Relaxed structures: I4/m Zr5Te4(110) on Pm-3m NbIr3(100)

2 cells of Zr5Te4(110) on 4 of NbIr3(100), with [001] along [010]; the film is strained by +1.8% and +0.5% in the plane and −0.3% along its normal. The learned potential PET-MAD placed the film on the substrate, for up to three pairs of terminations. DFT then relaxed up to 6 Å on each side of the interface, with the rest of the substrate held and the rest of the film rigid, and the same atoms of each slab alone.

The interface (36 Ir, 12 Nb, 16 Te and 20 Zr atoms), relaxed in r2SCAN+rVV10:
84
Lattice="3.8878 0 0 0 15.551 0 0 0 38.4" pbc="T T F"
Ir 1.947 1.939 7.022
Nb 0.006 3.886 7.004
Ir 1.947 5.827 7.022
Nb 0.006 7.774 7.004
Ir 1.947 9.715 7.022
Nb 0.006 11.661 7.004
Ir 1.947 13.603 7.022
Nb 0.006 15.549 7.004
Ir 0.002 1.939 8.89
Ir 1.946 3.886 8.89
Ir 0.002 5.826 8.89
Ir 1.946 7.774 8.89
Ir 0.002 9.714 8.89
Ir 1.946 11.662 8.89
Ir 0.002 13.602 8.89
Ir 1.946 15.549 8.89
Nb 0.002 0 10.901
Ir 1.944 1.942 10.852
Nb 0.002 3.888 10.901
Ir 1.944 5.83 10.852
Nb 0.002 7.775 10.901
Ir 1.944 9.718 10.852
Nb 0.002 11.663 10.901
Ir 1.944 13.606 10.852
Ir 1.937 -0.001 12.777
Ir 0.003 1.946 12.784
Ir 1.951 3.887 12.783
Ir 0.01 5.827 12.765
Ir 1.953 7.775 12.777
Ir 3.887 9.722 12.784
Ir 1.939 11.663 12.783
Ir 3.879 13.603 12.765
Ir 1.94 1.962 14.749
Ir 2.001 5.824 14.723
Ir 1.95 9.738 14.749
Ir 1.889 13.599 14.723
Nb 3.875 0.029 14.81
Nb 0.015 7.804 14.81
Nb 3.885 3.863 14.851
Nb 0.005 11.638 14.851
Ir 0.009 1.943 16.619
Ir 0.045 5.839 16.564
Ir 1.967 7.747 16.59
Ir 3.881 9.718 16.619
Ir 3.845 13.614 16.564
Ir 1.923 15.522 16.59
Ir 1.936 3.909 16.676
Ir 1.954 11.684 16.676
Zr 2.691 6.029 18.794
Zr 1.191 13.806 18.796
Te 3.004 0.59 18.943
Te 0.878 8.364 18.942
Te 0.925 3.855 19.472
Te 2.957 11.63 19.471
Zr 1.028 1.305 20.969
Zr 2.855 9.08 20.969
Zr 0.916 6.468 21.324
Zr 2.966 14.243 21.325
Zr 2.872 3.971 21.731
Zr 1.011 11.747 21.731
Te 2.943 1.293 23.123
Te 0.939 9.068 23.123
Zr 2.912 6.931 23.748
Zr 0.968 14.707 23.748
Te 0.97 4.714 23.855
Te 2.913 12.49 23.855
Te 0.969 0.386 26.403
Te 2.913 8.162 26.403
Zr 0.972 5.954 26.506
Zr 2.916 13.73 26.506
Te 2.915 3.834 27.202
Te 0.971 11.61 27.202
Zr 2.914 1.147 28.467
Zr 0.97 8.923 28.467
Zr 2.912 6.422 28.882
Zr 0.968 14.197 28.882
Zr 0.97 3.932 29.421
Zr 2.914 11.707 29.421
Te 0.968 1.257 30.679
Te 2.912 9.033 30.679
Zr 0.967 6.892 31.095
Zr 2.911 14.667 31.095
Te 2.913 4.75 31.476
Te 0.969 12.525 31.476

The strained slab of I4/m Zr5Te4(110) alone (16 Te and 20 Zr atoms), relaxed in r2SCAN+rVV10:
36
Lattice="3.8878 0 0 0 15.551 0 0 0 25.92" pbc="T T F"
Te 2.914 0.446 6.63
Te 0.97 8.221 6.63
Zr 2.914 6.054 7.01
Zr 0.97 13.829 7.01
Te 0.97 3.933 7.413
Te 2.914 11.709 7.413
Zr 0.97 1.298 8.692
Zr 2.913 9.073 8.692
Zr 0.97 6.498 9.202
Zr 2.913 14.273 9.202
Zr 2.914 3.951 9.616
Zr 0.97 11.727 9.616
Te 2.913 1.299 10.886
Te 0.969 9.074 10.886
Zr 2.913 6.951 11.589
Zr 0.969 14.726 11.589
Te 0.97 4.734 11.696
Te 2.914 12.509 11.696
Te 0.97 0.406 14.243
Te 2.914 8.181 14.243
Zr 0.973 5.974 14.346
Zr 2.917 13.749 14.346
Te 2.916 3.854 15.043
Te 0.972 11.63 15.043
Zr 2.915 1.167 16.307
Zr 0.971 8.942 16.307
Zr 2.913 6.441 16.723
Zr 0.969 14.217 16.723
Zr 0.971 3.951 17.262
Zr 2.915 11.727 17.262
Te 0.969 1.277 18.52
Te 2.913 9.052 18.52
Zr 0.967 6.911 18.935
Zr 2.911 14.687 18.935
Te 2.913 4.77 19.317
Te 0.969 12.545 19.317

The interface (36 Ir, 12 Nb, 16 Te and 20 Zr atoms), relaxed in r2SCAN+rVV10:
84
Lattice="3.8878 0 0 0 15.551 0 0 0 38.4" pbc="T T F"
Ir 0.003 1.945 6.886
Ir 1.948 3.885 6.886
Ir 0.003 5.832 6.886
Ir 1.948 7.773 6.886
Ir 0.003 9.72 6.886
Ir 1.948 11.661 6.886
Ir 0.003 13.608 6.886
Ir 1.948 15.549 6.886
Nb 0.002 0.001 8.649
Nb 0.002 3.889 8.649
Nb 0.002 7.777 8.649
Nb 0.002 11.665 8.649
Ir 1.943 1.942 8.709
Ir 1.943 5.83 8.709
Ir 1.943 9.718 8.709
Ir 1.943 13.605 8.709
Ir 1.943 -0.001 10.688
Ir 3.887 1.942 10.687
Ir 1.943 3.887 10.688
Ir 3.887 5.83 10.687
Ir 1.943 7.775 10.688
Ir 3.887 9.718 10.687
Ir 1.943 11.663 10.688
Ir 3.887 13.606 10.687
Nb 3.887 0.001 12.584
Ir 1.944 1.937 12.618
Nb 3.887 3.88 12.577
Ir 1.943 5.828 12.6
Nb 3.887 7.777 12.572
Ir 1.944 9.732 12.607
Nb 3.887 11.67 12.576
Ir 1.943 13.609 12.614
Ir 1.943 7.785 14.539
Ir 3.887 1.958 14.592
Ir 1.944 3.861 14.587
Ir 3.887 5.808 14.56
Ir 3.887 9.715 14.572
Ir 1.943 11.684 14.595
Ir 3.887 13.61 14.593
Ir 1.943 15.541 14.578
Ir 1.943 5.838 16.387
Nb 3.887 7.742 16.428
Ir 1.944 9.747 16.421
Nb 3.887 0.018 16.466
Ir 1.943 1.963 16.45
Nb 0 11.66 16.499
Ir 1.944 13.597 16.512
Nb 3.887 3.938 16.576
Te 1.942 0.61 18.777
Zr 1.943 6.077 18.907
Zr 3.886 13.819 18.85
Te 3.886 8.37 19.109
Te 1.942 11.717 19.606
Te 3.887 3.934 19.654
Zr 3.886 1.248 20.955
Zr 1.942 9.135 21.079
Zr 1.942 14.289 21.35
Zr 3.886 6.502 21.454
Zr 1.943 3.963 21.852
Zr 3.886 11.804 21.852
Te 1.942 1.293 23.134
Te 3.886 9.106 23.234
Zr 1.942 6.966 23.839
Zr 3.886 14.742 23.839
Te 3.887 4.749 23.946
Te 1.943 12.525 23.946
Te 3.886 0.421 26.493
Te 1.942 8.197 26.493
Zr 0.002 5.989 26.596
Zr 1.946 13.765 26.596
Te 1.945 3.87 27.293
Te 0.001 11.645 27.293
Zr 1.944 1.182 28.557
Zr 3.887 8.958 28.557
Zr 1.942 6.457 28.973
Zr 3.886 14.232 28.973
Zr 0 3.967 29.511
Zr 1.944 11.742 29.511
Te 3.886 1.292 30.77
Te 1.942 9.068 30.77
Zr 3.884 6.927 31.185
Zr 1.94 14.702 31.185
Te 1.942 4.785 31.567
Te 3.886 12.561 31.567
